Relaxed point defects in Nb3Rh (P4/mmm)

Each is one defect in a periodic cell, named by the atoms that it adds and removes. Nearby atoms may have rearranged, and its site needn't be the most stable one. Unless it was free, the lattice is the bulk crystal's, which may come from another functional.

One Nb vacancy (Nb35Rh12), relaxed in r2SCAN:
47
Lattice="-9.0401 0 3.3104 0 -9.0401 3.3104 9.0401 9.0401 3.3104" pbc="T T T"
Rh 0.001 -2.162 1.486
Rh -2.162 0.001 1.486
Rh 2.161 0.003 1.641
Rh 0.003 2.161 1.641
Nb -0.129 -0.129 3.188
Nb -2.176 -6.864 3.31
Nb -4.52 -4.52 3.31
Nb -0.013 -4.434 3.316
Nb -6.864 -2.176 3.31
Nb -2.206 -2.206 3.308
Nb 2.163 -2.224 3.273
Nb -4.434 -0.013 3.316
Nb 4.52 0 3.31
Nb -2.224 2.163 3.273
Nb 2.206 2.206 3.258
Nb 0 4.52 3.31
Nb 4.532 4.532 3.313
Nb 6.874 6.874 3.275
Rh 2.096 0.009 4.803
Rh 0.009 2.096 4.803
Nb -4.525 -6.85 4.966
Nb -6.85 -4.525 4.966
Nb -2.197 -4.519 4.977
Nb 2.191 -4.505 4.964
Nb -4.519 -2.197 4.977
Nb 4.505 -2.191 4.967
Nb -4.505 2.191 4.964
Nb 4.519 2.197 4.955
Nb -2.191 4.505 4.967
Nb 2.197 4.519 4.955
Nb 6.85 4.525 4.966
Nb 4.525 6.85 4.966
Rh -0.009 -2.096 5.128
Rh -2.096 -0.009 5.128
Nb -4.532 -4.532 6.619
Nb 4.434 0.013 6.615
Nb 2.206 2.206 6.623
Nb 0.013 4.434 6.615
Nb -6.874 -6.874 6.656
Nb -2.206 -2.206 6.673
Nb 2.224 -2.163 6.658
Nb 0.129 0.129 6.743
Nb -2.163 2.224 6.658
Rh -0.003 -2.161 8.29
Rh -2.161 -0.003 8.29
Rh 2.162 -0.001 8.445
Rh -0.001 2.162 8.445
